Relaxed surfaces of SnCu7S8 (F-43m)

Miller indices refer to the conventional cell with roughly a = 10.5 Å. A slab's termination, or an adsorbate's site, needn't be the most stable one. Unless it was free, the lattice is the bulk crystal's, which may come from another functional.

A (111) slab (14 Cu, 16 S and 2 Sn atoms), relaxed in r2SCAN with the first 16 atoms held:
32
Lattice="7.4415 0 0 -3.7208 6.4445 0 0 0 24.1986" pbc="T T F"
S 3.721 0.012 10.227
S 1.871 3.216 10.227
S 5.571 3.216 10.227
S 0 0 10.359
Cu 0 2.222 10.93
Cu -1.796 5.334 10.93
Cu 1.796 5.334 10.93
Cu 3.721 2.148 10.983
S 0 2.02 13.216
S 3.721 2.148 13.248
S -1.971 5.434 13.216
S 1.971 5.434 13.216
Sn 0 4.296 14.021
Cu 1.924 1.111 14.073
Cu 5.517 1.111 14.073
Cu 3.721 4.223 14.073
S 1.965 1.135 7.109
S 5.476 1.135 7.109
S 3.721 4.175 7.109
S 0 4.296 7.482
Sn 0 0 7.897
Cu -1.843 3.233 7.974
Cu 1.843 3.233 7.974
Cu 0 6.424 7.974
S 1.859 1.073 16.372
S 5.582 1.073 16.372
S 3.721 4.298 16.372
Cu 0 0 16.472
Cu 3.721 0.025 16.547
Cu 1.882 3.21 16.547
Cu 5.559 3.21 16.547
S 0 4.296 16.514

A (110) slab (21 Cu, 24 S and 3 Sn atoms), relaxed in r2SCAN:
48
Lattice="7.4415 0 0 0 10.5239 0 0 0 25.6635" pbc="T T F"
S 0 9.188 7.025
S 3.721 9.071 7.278
Cu 1.827 8.188 7.68
Cu 5.615 8.188 7.68
Sn 0 0.047 9.033
S 1.85 6.488 9.031
S 5.592 6.488 9.031
S 1.994 1.375 9.059
S 5.448 1.375 9.059
Cu 3.721 10.401 9.051
Cu 3.721 5.531 9.567
Cu 0 5.515 9.716
S 3.721 3.781 10.883
Cu 1.931 7.861 10.856
Cu 5.511 7.861 10.856
Cu 1.793 2.493 10.994
Cu 5.649 2.493 10.994
S 0 9.119 11.023
S 3.721 9.21 10.986
S 0 3.82 11.069
S 1.872 1.21 12.832
S 5.569 1.21 12.832
Cu 0 5.203 12.832
Sn 3.721 5.23 12.832
S 1.774 6.672 12.832
S 5.668 6.672 12.832
Cu 0 10.518 12.832
Cu 3.721 10.454 12.832
S 0 3.82 14.594
S 0 9.119 14.64
Cu 1.793 2.493 14.669
Cu 5.649 2.493 14.669
S 3.721 9.21 14.678
S 3.721 3.781 14.781
Cu 1.931 7.861 14.807
Cu 5.511 7.861 14.807
Cu 0 5.515 15.948
Cu 3.721 5.531 16.097
Sn 0 0.047 16.63
S 1.994 1.375 16.604
S 5.448 1.375 16.604
S 1.85 6.488 16.632
S 5.592 6.488 16.632
Cu 3.721 10.401 16.612
Cu 1.827 8.188 17.984
Cu 5.615 8.188 17.984
S 3.721 9.071 18.385
S 0 9.188 18.638

A (331) slab (35 Cu, 40 S and 5 Sn atoms), relaxed in r2SCAN with the first 32 atoms held:
80
Lattice="7.4415 0 0 3.7208 16.2184 0 0 0 27.8882" pbc="T T F"
S 3.721 5.874 11.969
S 7.442 5.98 12.046
S 5.571 14.077 12.06
S 9.312 14.077 12.06
Cu 7.442 12.892 12.339
Cu 1.796 4.709 12.422
Cu 5.645 4.709 12.422
Cu 3.721 12.804 12.36
S 5.692 9.039 13.248
S 9.191 9.039 13.248
S 3.721 0.863 13.274
S 7.442 0.803 13.391
Cu 5.645 15.777 13.505
Cu 9.238 15.777 13.505
Cu 7.442 7.594 13.588
Sn 3.721 7.682 13.567
S 7.442 11.849 14.383
S 1.871 3.834 14.474
S 5.571 3.834 14.474
S 3.721 11.955 14.461
Cu 3.721 2.561 14.775
Cu 7.442 2.649 14.754
Cu 5.517 10.685 14.837
Cu 9.366 10.685 14.837
S 7.442 6.838 15.688
S 5.471 15.014 15.662
S 9.412 15.014 15.662
S 3.721 6.778 15.806
Cu 1.796 5.534 15.92
Cu 5.645 5.534 15.92
Cu 3.721 13.57 16.002
Sn 7.442 13.658 15.982
S 7.442 10.317 7.007
S 3.721 10.277 7.294
Cu 5.612 9.477 7.847
Cu 9.271 9.477 7.847
S 5.455 13.403 8.391
S 9.428 13.403 8.391
Cu 3.721 11.96 8.73
Sn 7.442 12.096 8.68
S 1.864 8.111 9.534
S 5.578 8.111 9.534
S 3.721 16.186 9.529
S 7.442 16.154 9.929
Cu 5.595 14.987 10
Cu 9.288 14.987 10
Cu 3.721 7.289 10.292
Cu 7.442 7.305 10.342
S 1.964 3.099 10.821
S 5.478 3.099 10.821
S 7.442 11.086 10.928
S 3.721 11.153 10.862
Sn 7.442 1.752 11.122
Cu 5.513 9.816 11.062
Cu 9.37 9.816 11.062
Cu 3.721 1.714 11.188
Cu 3.721 8.762 16.695
Cu 7.442 8.757 16.668
S 7.442 1.691 16.833
S 3.721 1.76 16.844
S 5.581 9.83 16.974
S 9.302 9.83 16.974
Cu 1.917 0.477 17.272
Cu 5.524 0.477 17.272
Cu 5.561 11.768 17.917
Cu 9.322 11.768 17.917
S 1.988 4.886 18.083
S 5.454 4.886 18.083
S 3.721 12.861 18.196
S 7.442 12.823 18.321
Cu 3.721 3.426 18.395
Sn 7.442 3.593 18.41
Cu 3.721 14.872 18.993
Cu 7.442 14.869 19.111
S 5.581 15.91 19.424
S 9.302 15.91 19.424
Cu 1.831 1.665 20.323
Cu 5.611 1.665 20.323
S 3.721 2.629 20.458
S 7.442 2.789 20.713
